Relaxed crystal structures

Li5BiS4 (R-3m), relaxed in r2SCAN+rVV10:
{"group": "R-3m", "cell": {"a": 4.016, "c": 77.792}, "sites": [["Li", "6c", 0, 0, 0.3439], ["Li", "6c", 0, 0, 0.0316], ["Li", "6c", 0, 0, 0.7193], ["Li", "6c", 0, 0, 0.4068], ["Li", "6c", 0, 0, 0.0949], ["Bi", "6c", 0, 0, 0.7963], ["S", "6c", 0, 0, 0.6877], ["S", "6c", 0, 0, 0.0631], ["S", "6c", 0, 0, 0.4383], ["S", "6c", 0, 0, 0.1478]]}

Li4AgBiS4 (R-3m), relaxed in r2SCAN+rVV10:
{"group": "R-3m", "cell": {"a": 4.061, "c": 77.635}, "sites": [["Li", "6c", 0, 0, 0.3439], ["Li", "6c", 0, 0, 0.0315], ["Li", "6c", 0, 0, 0.7191], ["Li", "6c", 0, 0, 0.4066], ["Ag", "6c", 0, 0, 0.7605], ["Bi", "6c", 0, 0, 0.1302], ["S", "6c", 0, 0, 0.6876], ["S", "6c", 0, 0, 0.0632], ["S", "6c", 0, 0, 0.4394], ["S", "6c", 0, 0, 0.8147]]}

Na5Li4Bi5S12 (P3m1), relaxed in r2SCAN+rVV10:
{"group": "P3m1", "cell": {"a": 4.033, "c": 40.602}, "sites": [["Li", "1a", 0, 0, 0.06], ["Li", "1c", "2/3", "1/3", 0.0994], ["Li", "1b", "1/3", "2/3", 0.1454], ["Li", "1a", 0, 0, 0.1809], ["Na", "1b", "1/3", "2/3", 0.2275], ["Na", "1a", 0, 0, 0.3899], ["Na", "1c", "2/3", "1/3", 0.5547], ["Na", "1b", "1/3", "2/3", 0.7195], ["Na", "1a", 0, 0, 0.8843], ["Bi", "1c", "2/3", "1/3", 0.3061], ["Bi", "1b", "1/3", "2/3", 0.4706], ["Bi", "1a", 0, 0, 0.6354], ["Bi", "1c", "2/3", "1/3", 0.8002], ["Bi", "1b", "1/3", "2/3", 0.9653], ["S", "1a", 0, 0, 0.0026], ["S", "1b", "1/3", "2/3", 0.0893], ["S", "1c", "2/3", "1/3", 0.1766], ["S", "1a", 0, 0, 0.2652], ["S", "1b", "1/3", "2/3", 0.3446], ["S", "1c", "2/3", "1/3", 0.43], ["S", "1a", 0, 0, 0.5094], ["S", "1b", "1/3", "2/3", 0.5948], ["S", "1c", "2/3", "1/3", 0.6742], ["S", "1a", 0, 0, 0.7595], ["S", "1b", "1/3", "2/3", 0.839], ["S", "1c", "2/3", "1/3", 0.9243]]}

NaLi2BiS3 (P3m1), relaxed in r2SCAN+rVV10:
{"group": "P3m1", "cell": {"a": 4.039, "c": 20.426}, "sites": [["Li", "1a", 0, 0, 0.1187], ["Li", "1c", "2/3", "1/3", 0.1978], ["Li", "1b", "1/3", "2/3", 0.285], ["Li", "1a", 0, 0, 0.358], ["Na", "1b", "1/3", "2/3", 0.4468], ["Na", "1a", 0, 0, 0.7738], ["Bi", "1c", "2/3", "1/3", 0.6009], ["Bi", "1b", "1/3", "2/3", 0.9299], ["S", "1a", 0, 0, 0.0025], ["S", "1b", "1/3", "2/3", 0.1728], ["S", "1c", "2/3", "1/3", 0.3432], ["S", "1a", 0, 0, 0.5174], ["S", "1b", "1/3", "2/3", 0.6757], ["S", "1c", "2/3", "1/3", 0.8462]]}

Li3BiHgS4 (Cm), relaxed in r2SCAN+rVV10:
{"group": "Cm", "cell": {"a": 6.96, "b": 4.073, "c": 26.173, "beta": 89.99}, "sites": [["Li", "2a", 0, 0, 0.1536], ["Li", "2a", 0.3342, 0, 0.2174], ["Li", "2a", 0.6655, 0, 0.277], ["Li", "2a", 0.0335, 0, 0.3438], ["Li", "2a", 0.0332, 0, 0.6671], ["Li", "2a", 0.6614, 0, 0.7353], ["Hg", "2a", 0.4773, 0, 0.4383], ["Hg", "2a", 0.4778, 0, 0.5734], ["Bi", "2a", 0.669, 0, 0.0509], ["Bi", "2a", 0.3302, 0, 0.8362], ["S", "2a", 0.0039, 0, -0.0025], ["S", "2a", 0.3347, 0, 0.124], ["S", "2a", 0.0004, 0, 0.248], ["S", "2a", 0.6954, 0, 0.3693], ["S", "2a", 0.2542, 0, 0.5059], ["S", "2a", 0.6948, 0, 0.6426], ["S", "2a", -0.0028, 0, 0.7629], ["S", "2a", 0.6657, 0, 0.8897]]}

Li3BiHgS4 (Cm), relaxed in r2SCAN+rVV10:
{"group": "Cm", "cell": {"a": 5.762, "b": 5.741, "c": 23.247, "beta": 89.95}, "sites": [["Li", "4b", 0.25, 0.2506, 0.2305], ["Li", "4b", 0.238, 0.243, 0.3524], ["Li", "4b", 0.2381, 0.2415, 0.7531], ["Hg", "2a", 0.2621, 0, 0.4807], ["Hg", "2a", 0.2616, 0, 0.6237], ["Bi", "2a", 0.0038, 0, 0.0705], ["Bi", "2a", 0.5039, 0, 0.9131], ["S", "2a", 0.5446, 0, 0.0551], ["S", "2a", 0.0005, 0, 0.1783], ["S", "2a", 0.4987, 0, 0.2918], ["S", "2a", -0.019, 0, 0.4081], ["S", "2a", 0.5503, 0, 0.5522], ["S", "2a", -0.0191, 0, 0.6966], ["S", "2a", 0.4985, 0, 0.8054], ["S", "2a", 0.0451, 0, 0.9287]]}

Li5BiS4 (P2/c), relaxed in r2SCAN+rVV10:
{"group": "P2/c", "cell": {"a": 6.506, "b": 7.963, "c": 6.898, "beta": 89.97}, "sites": [["Bi", "2e", 0, 0.1404, 0.25], ["Li", "2e", 0, 0.6138, 0.25], ["Li", "4g", 0.6287, 0.1303, 0.5806], ["Li", "4g", 0.6296, 0.6202, 0.5864], ["S", "4g", 0.252, 0.1273, 0.5824], ["S", "4g", 0.2466, 0.6231, 0.5846]]}

Li5BiS4 (Aem2), relaxed in r2SCAN+rVV10:
{"group": "Aem2", "cell": {"a": 22.474, "b": 5.694, "c": 5.737}, "sites": [["Li", "8d", 0.2479, -0.0001, 0.25], ["Li", "8d", 0.3743, 0, 0.2498], ["Li", "4b", 0.5, 0, 0.2498], ["Bi", "4c", 0.0818, 0.25, 0.0052], ["S", "4c", 0.0651, 0.25, 0.5428], ["S", "4c", 0.1932, 0.25, 0], ["S", "4c", 0.3115, 0.25, 0.4999], ["S", "4c", 0.4371, 0.25, -0.0002]]}
